Relaxed structures: Fm-3m K2Se(111) on R-3c Al2O3(0001)

3 cells of K2Se(111) on 4 of Al2O3(0001), with [1-21] along [1-210]; the film is strained by +1.6% and +1.6% in the plane and −1.2% along its normal. The learned potential PET-MAD placed the film on the substrate, for up to three pairs of terminations. DFT then relaxed up to 6 Å on each side of the interface, with the rest of the substrate held and the rest of the film rigid, and the same atoms of each slab alone.

The interface (64 Al, 30 K, 96 O and 15 Se atoms), relaxed in r2SCAN+rVV10:
205
Lattice="9.4981 0 0 -4.7491 8.2256 0 0 0 50.4" pbc="T T F"
Al 0.001 2.742 6.829
Al 4.75 2.742 6.829
Al -2.374 6.855 6.829
Al 2.375 6.855 6.829
O 3.249 0.062 7.021
O 7.998 0.062 7.021
O 0.804 1.268 7.021
O 5.553 1.268 7.021
O 3.071 2.781 7.021
O 7.82 2.781 7.021
O 0.875 4.175 7.021
O 5.624 4.175 7.021
O -1.571 5.381 7.021
O 3.178 5.381 7.021
O 0.697 6.894 7.021
O 5.446 6.894 7.021
Al 2.375 1.37 7.904
Al 7.124 1.37 7.904
Al 0 5.483 7.904
Al 4.749 5.483 7.904
Al 0 0 8.167
Al 4.749 0 8.167
Al -2.374 4.112 8.167
Al 2.375 4.112 8.167
O 1.637 0.089 9.168
O 6.386 0.089 9.168
O 3.853 1.371 9.169
O 8.602 1.371 9.169
O 1.634 2.649 9.167
O 6.383 2.649 9.167
O -0.737 4.202 9.168
O 4.012 4.202 9.168
O 1.478 5.484 9.169
O 6.227 5.484 9.169
O -0.74 6.762 9.167
O 4.009 6.762 9.167
Al 0 2.741 10.043
Al 4.749 2.741 10.043
Al -2.375 6.854 10.043
Al 2.375 6.854 10.043
Al 2.374 1.371 10.499
Al 7.123 1.371 10.499
Al 0 5.484 10.499
Al 4.749 5.484 10.499
O 0.727 1.482 11.345
O 5.476 1.482 11.345
O -1.454 2.742 11.345
O 3.295 2.742 11.345
O 0.727 4.001 11.345
O 5.476 4.001 11.345
O -1.647 5.595 11.345
O 3.102 5.595 11.345
O -3.829 6.855 11.345
O 0.92 6.855 11.345
O -1.647 8.114 11.345
O 3.102 8.114 11.345
Al 0 0 12.183
Al 4.749 0 12.183
Al -2.375 4.113 12.183
Al 2.375 4.113 12.183
Al 0 2.742 12.666
Al 4.749 2.742 12.666
Al -2.375 6.855 12.666
Al 2.374 6.855 12.666
O 1.454 0 13.504
O 6.203 0 13.504
O -0.727 1.26 13.504
O 4.022 1.26 13.504
O 1.647 2.853 13.504
O 6.396 2.853 13.504
O -0.92 4.113 13.504
O 3.829 4.113 13.504
O -3.102 5.372 13.504
O 1.647 5.372 13.504
O -0.727 6.966 13.504
O 4.022 6.966 13.504
Al 2.374 1.371 14.342
Al 7.124 1.371 14.342
Al 0 5.484 14.342
Al 4.749 5.484 14.342
Al 0 0 14.825
Al 4.749 0 14.825
Al -2.375 4.113 14.825
Al 2.375 4.113 14.825
O 3.102 0.111 15.663
O 7.851 0.111 15.663
O 0.92 1.371 15.663
O 5.669 1.371 15.663
O 3.102 2.631 15.663
O 7.851 2.631 15.663
O 0.727 4.224 15.663
O 5.476 4.224 15.663
O -1.454 5.484 15.663
O 3.295 5.484 15.663
O 0.727 6.743 15.663
O 5.476 6.743 15.663
Al 0 2.742 16.501
Al 4.749 2.742 16.501
Al -2.375 6.855 16.501
Al 2.374 6.855 16.501
Al 2.374 1.371 16.983
Al 7.124 1.371 16.983
Al 0 5.484 16.983
Al 4.749 5.484 16.983
O -0.727 1.482 17.821
O 4.022 1.482 17.821
O 1.454 2.742 17.821
O 6.203 2.742 17.821
O -0.727 4.001 17.821
O 4.022 4.001 17.821
O -3.102 5.595 17.821
O 1.647 5.595 17.821
O -0.92 6.855 17.821
O 3.829 6.855 17.821
O -3.102 8.114 17.821
O 1.647 8.114 17.821
Al -0.02 0.033 18.674
Al 4.788 0 18.675
Al 2.375 4.112 18.673
Al 7.106 4.08 18.674
Al -2.373 6.856 19.003
Al 0.009 2.747 19.161
Al 4.74 2.745 19.163
Al 2.378 6.843 19.162
O 8.057 0 19.981
O 5.475 1.248 19.985
O 0.741 1.258 19.985
O 3.096 2.828 19.992
O 7.844 2.859 19.982
O 0.905 4.129 19.987
O 5.665 4.122 19.986
O 3.127 5.376 19.99
O 0.721 6.956 19.98
O -1.656 5.492 20.079
O -3.909 6.913 20.087
O -1.552 8.161 20.085
Al 2.362 1.415 21.023
Al 7.126 1.365 20.992
Al 4.72 5.446 21.025
Al 0.049 5.478 21.009
Al 4.799 0.022 21.312
Al 9.462 0.025 21.308
Al 2.376 4.112 21.284
Al 7.118 4.062 21.307
Al -2.376 6.854 21.508
O 6.376 0.049 22.137
O 1.577 0.062 22.15
O 8.632 1.365 22.135
O 6.376 2.674 22.143
O -0.776 4.157 22.144
O 1.492 5.422 22.15
O 6.287 5.442 22.145
O -0.733 6.835 22.136
O 3.925 1.368 22.167
O 1.679 2.694 22.154
O 3.949 4.218 22.157
O 3.994 6.819 22.152
Al 0.049 2.724 22.718
Al 4.748 2.809 22.747
Al 2.343 6.799 22.75
K 2.711 0.825 24.318
K 7.106 1.308 24.275
K -0.59 5.527 24.26
K 5.118 6.102 24.326
Se 0.184 2.514 25.166
Se 4.898 3.055 25.228
Se 2.138 6.762 25.211
K 2.354 4.063 26.492
K 7.463 3.294 27.114
K 0.561 6.977 28.134
K 0.315 0.917 28.156
K 4.901 3.973 28.69
Se 6.663 1.243 29.599
Se 1.914 3.985 29.599
Se -2.835 6.727 29.599
K 3.494 1.242 30.669
K -1.255 3.983 30.669
K 3.494 6.725 30.669
K 6.66 1.242 32.886
K 1.91 3.984 32.886
K -2.839 6.726 32.886
Se 3.497 1.243 33.956
Se -1.252 3.985 33.956
Se 3.497 6.727 33.956
K 0.328 1.242 35.027
K 5.077 3.983 35.027
K 0.328 6.725 35.027
K 3.494 1.242 37.243
K -1.256 3.984 37.243
K 3.494 6.726 37.243
Se 0.331 1.243 38.314
Se 5.08 3.985 38.314
Se 0.331 6.727 38.314
K 6.66 1.242 39.384
K 1.911 3.983 39.384
K -2.838 6.725 39.384
K 0.335 1.244 41.584
K 5.085 3.986 41.584
K 0.335 6.728 41.584
Se 6.661 1.243 42.683
Se 1.912 3.985 42.683
Se -2.837 6.727 42.683
K 3.495 1.239 43.717
K -1.255 3.981 43.717
K 3.495 6.723 43.717

The strained slab of Fm-3m K2Se(111) alone (30 K and 15 Se atoms), relaxed in r2SCAN+rVV10:
45
Lattice="9.4981 0 0 -4.7491 8.2256 0 0 0 33.6" pbc="T T F"
K 3.666 0.982 7.05
K 3.666 6.465 7.046
K -1.087 3.728 7.052
Se 0.5 0.978 8.094
Se 5.251 3.721 8.095
Se 0.498 6.462 8.086
K 6.831 0.976 9.185
K 2.084 3.722 9.184
K -2.667 6.462 9.184
K 0.499 0.992 11.393
K 5.249 3.732 11.392
K 0.498 6.474 11.392
Se 6.832 0.991 12.435
Se 2.083 3.733 12.435
Se -2.666 6.475 12.435
K 3.663 0.99 13.506
K -1.086 3.731 13.506
K 3.663 6.473 13.506
K 6.829 0.991 15.722
K 2.079 3.732 15.722
K -2.67 6.474 15.722
Se 3.666 0.991 16.793
Se -1.083 3.733 16.793
Se 3.666 6.475 16.793
K 0.497 0.99 17.863
K 5.246 3.731 17.863
K 0.497 6.473 17.863
K 3.663 0.991 20.08
K -1.087 3.732 20.08
K 3.662 6.474 20.08
Se 0.5 0.991 21.15
Se 5.249 3.733 21.15
Se 0.5 6.475 21.15
K 6.829 0.99 22.221
K 2.08 3.731 22.221
K -2.669 6.473 22.221
K 0.504 0.993 24.421
K 5.254 3.734 24.421
K 0.504 6.476 24.421
Se 6.83 0.991 25.52
Se 2.081 3.733 25.52
Se -2.668 6.475 25.52
K 3.664 0.988 26.553
K -1.086 3.729 26.553
K 3.664 6.471 26.553
